Relaxed structures: R-3m Al4C3(0001) on Fd-3m Ge(111)

4 cells of Al4C3(0001) on 3 of Ge(111), with [11-20] along [1-21]; the film is strained by +4.0% and +4.0% in the plane and −1.0% along its normal. The learned potential PET-MAD placed the film on the substrate, for up to three pairs of terminations. DFT then relaxed up to 6 Å on each side of the interface, with the rest of the substrate held and the rest of the film rigid, and the same atoms of each slab alone.

The interface (48 Al, 36 C, 42 Ge and 3 H atoms), relaxed in r2SCAN+rVV10:
129
Lattice="0 6.9296 0 -6.0012 -3.4648 0 0 0 60.48" pbc="T T F"
H -5.991 1.156 6.71
H -1.99 1.156 6.71
H -3.99 4.621 6.71
Ge -5.992 1.157 8.252
Ge -1.992 1.157 8.252
Ge -3.992 4.622 8.252
Ge -5.993 -1.153 9.031
Ge -3.993 2.312 9.031
Ge -1.992 5.776 9.031
Ge -5.994 -1.154 11.476
Ge -3.993 2.311 11.476
Ge -1.993 5.775 11.476
Ge -3.994 0.001 12.298
Ge -5.994 3.465 12.298
Ge -1.993 3.465 12.298
Ge -4.001 0 14.747
Ge 0 0 14.747
Ge -2 3.465 14.747
Ge -4.001 -2.31 15.564
Ge -2 1.155 15.564
Ge 0 4.62 15.564
Ge -4.001 -2.31 18.014
Ge -2 1.155 18.014
Ge 0 4.62 18.014
Ge -2 -1.155 18.831
Ge -4.001 2.31 18.831
Ge 0 2.31 18.831
Ge -2 -1.155 21.281
Ge -4.001 2.31 21.281
Ge 0 2.31 21.281
Ge -4.001 0 22.097
Ge 0 0 22.097
Ge -2 3.465 22.097
Ge -3.987 0.02 24.554
Ge -5.997 3.444 24.554
Ge -2.028 3.471 24.554
Ge -4.03 -2.277 25.366
Ge -1.964 1.163 25.367
Ge -0.017 4.584 25.364
Ge -4.013 -2.298 27.828
Ge -1.997 1.159 27.829
Ge -0.009 4.615 27.824
Ge -4.007 2.313 28.519
Ge -2.004 -1.154 28.634
Ge -0.007 2.316 28.873
Al -4.016 2.322 30.984
Al -3.889 -1.148 31.064
Al -1.086 0.482 31.06
C -0.017 2.324 31.057
Al -1.077 4.173 31.056
C -3.028 0.599 31.377
C -3.02 4.041 31.378
C -0.001 5.794 31.377
Al -0.018 2.324 33.129
Al -3.043 0.627 33.275
Al -5.973 2.328 33.275
Al -3.035 4.014 33.276
C -4.063 -1.142 34.207
C -0.995 0.631 34.207
C -0.994 4.017 34.207
C -4.018 2.323 34.272
Al -5.035 -2.84 35.21
Al -2.017 -1.141 35.189
Al -5.038 0.559 35.21
Al -1.98 2.322 35.21
C -5.018 -2.873 37.115
C -2.018 -1.141 37.115
C -5.018 0.592 37.115
C -2.018 2.324 37.115
Al -4.018 -1.141 37.433
Al -1.017 0.591 37.433
Al -4.018 2.324 37.433
Al -1.017 4.056 37.433
Al -5.018 -2.875 39.235
Al -2.018 -1.142 39.235
Al -5.018 0.59 39.235
Al -2.018 2.322 39.235
C -4.018 -1.143 39.552
C -1.017 0.59 39.552
C -4.018 2.322 39.552
C -1.017 4.054 39.552
Al -4.019 -1.142 41.464
Al -1.018 0.591 41.464
Al -4.019 2.323 41.464
Al -1.018 4.056 41.464
C -5.018 -2.874 42.442
C -2.017 -1.142 42.442
C -5.018 0.591 42.442
C -2.017 2.323 42.442
Al -3.017 0.591 43.421
Al -0.016 2.323 43.421
Al -3.017 4.055 43.421
Al -0.016 5.788 43.421
C -3.018 0.592 45.333
C -0.017 2.324 45.333
C -3.018 4.056 45.333
C -0.017 5.789 45.333
Al -5.018 -2.873 45.651
Al -2.017 -1.141 45.651
Al -5.018 0.591 45.651
Al -2.017 2.324 45.651
Al -3.018 0.59 47.453
Al -0.017 2.322 47.453
Al -3.018 4.055 47.453
Al -0.017 5.787 47.453
C -5.018 -2.875 47.77
C -2.018 -1.143 47.77
C -5.018 0.59 47.77
C -2.018 2.322 47.77
Al -5.017 -2.878 49.681
Al -2.017 -1.146 49.681
Al -5.017 0.586 49.681
Al -2.017 2.319 49.681
C -3.017 0.588 50.655
C -0.017 2.321 50.655
C -3.017 4.053 50.655
C -0.017 5.786 50.655
Al -4.015 -1.145 51.638
Al -1.014 0.588 51.638
Al -4.015 2.32 51.638
Al -1.014 4.053 51.638
C -4.019 -1.144 53.579
C -1.019 0.589 53.579
C -4.019 2.321 53.579
C -1.019 4.054 53.579
Al -3.019 0.589 53.76
Al -0.018 2.321 53.76
Al -3.019 4.054 53.76
Al -0.018 5.786 53.76

The strained slab of R-3m Al4C3(0001) alone (48 Al and 36 C atoms), relaxed in r2SCAN+rVV10:
84
Lattice="0 6.9296 0 -6.0012 -3.4648 0 0 0 35.84" pbc="T T F"
Al -4.023 -1.138 6.598
Al -1.022 0.595 6.598
Al -4.023 2.327 6.598
Al -1.022 4.059 6.598
C -3.022 0.595 6.776
C -0.022 2.327 6.776
C -3.023 4.06 6.776
C -0.022 5.792 6.776
Al -3.022 0.596 8.712
Al -0.022 2.328 8.712
Al -3.022 4.06 8.712
Al -0.022 5.793 8.712
C -4.023 -1.137 9.703
C -1.022 0.596 9.703
C -4.023 2.329 9.703
C -1.022 4.061 9.704
Al -5.023 -2.869 10.682
Al -2.022 -1.136 10.682
Al -5.022 0.596 10.682
Al -2.022 2.329 10.682
C -5.023 -2.867 12.592
C -2.023 -1.135 12.592
C -5.023 0.598 12.592
C -2.023 2.33 12.592
Al -4.022 -1.135 12.91
Al -1.022 0.597 12.91
Al -4.022 2.33 12.91
Al -1.022 4.062 12.91
Al -5.023 -2.869 14.712
Al -2.022 -1.136 14.712
Al -5.023 0.596 14.712
Al -2.022 2.328 14.712
C -4.023 -1.137 15.029
C -1.022 0.596 15.029
C -4.023 2.328 15.029
C -1.022 4.06 15.029
Al -4.024 -1.136 16.941
Al -1.023 0.597 16.941
Al -4.024 2.329 16.941
Al -1.023 4.061 16.941
C -5.023 -2.868 17.919
C -2.022 -1.136 17.919
C -5.023 0.597 17.919
C -2.022 2.329 17.919
Al -3.022 0.597 18.898
Al -0.021 2.329 18.898
Al -3.022 4.061 18.898
Al -0.021 5.794 18.898
C -3.023 0.598 20.81
C -0.022 2.33 20.81
C -3.023 4.062 20.81
C -0.022 5.795 20.81
Al -5.023 -2.867 21.128
Al -2.022 -1.135 21.128
Al -5.023 0.597 21.128
Al -2.022 2.33 21.128
Al -3.023 0.596 22.93
Al -0.022 2.328 22.93
Al -3.023 4.061 22.93
Al -0.022 5.793 22.93
C -5.023 -2.869 23.247
C -2.022 -1.137 23.247
C -5.023 0.596 23.247
C -2.022 2.328 23.247
Al -5.022 -2.873 25.158
Al -2.022 -1.14 25.158
Al -5.022 0.592 25.158
Al -2.022 2.325 25.158
C -3.022 0.594 26.132
C -0.021 2.327 26.132
C -3.022 4.059 26.132
C -0.021 5.792 26.132
Al -4.02 -1.139 27.115
Al -1.019 0.594 27.115
Al -4.02 2.326 27.115
Al -1.019 4.058 27.115
C -4.024 -1.138 29.056
C -1.024 0.595 29.056
C -4.024 2.327 29.056
C -1.024 4.06 29.056
Al -3.024 0.595 29.237
Al -0.023 2.327 29.237
Al -3.024 4.06 29.237
Al -0.023 5.792 29.237
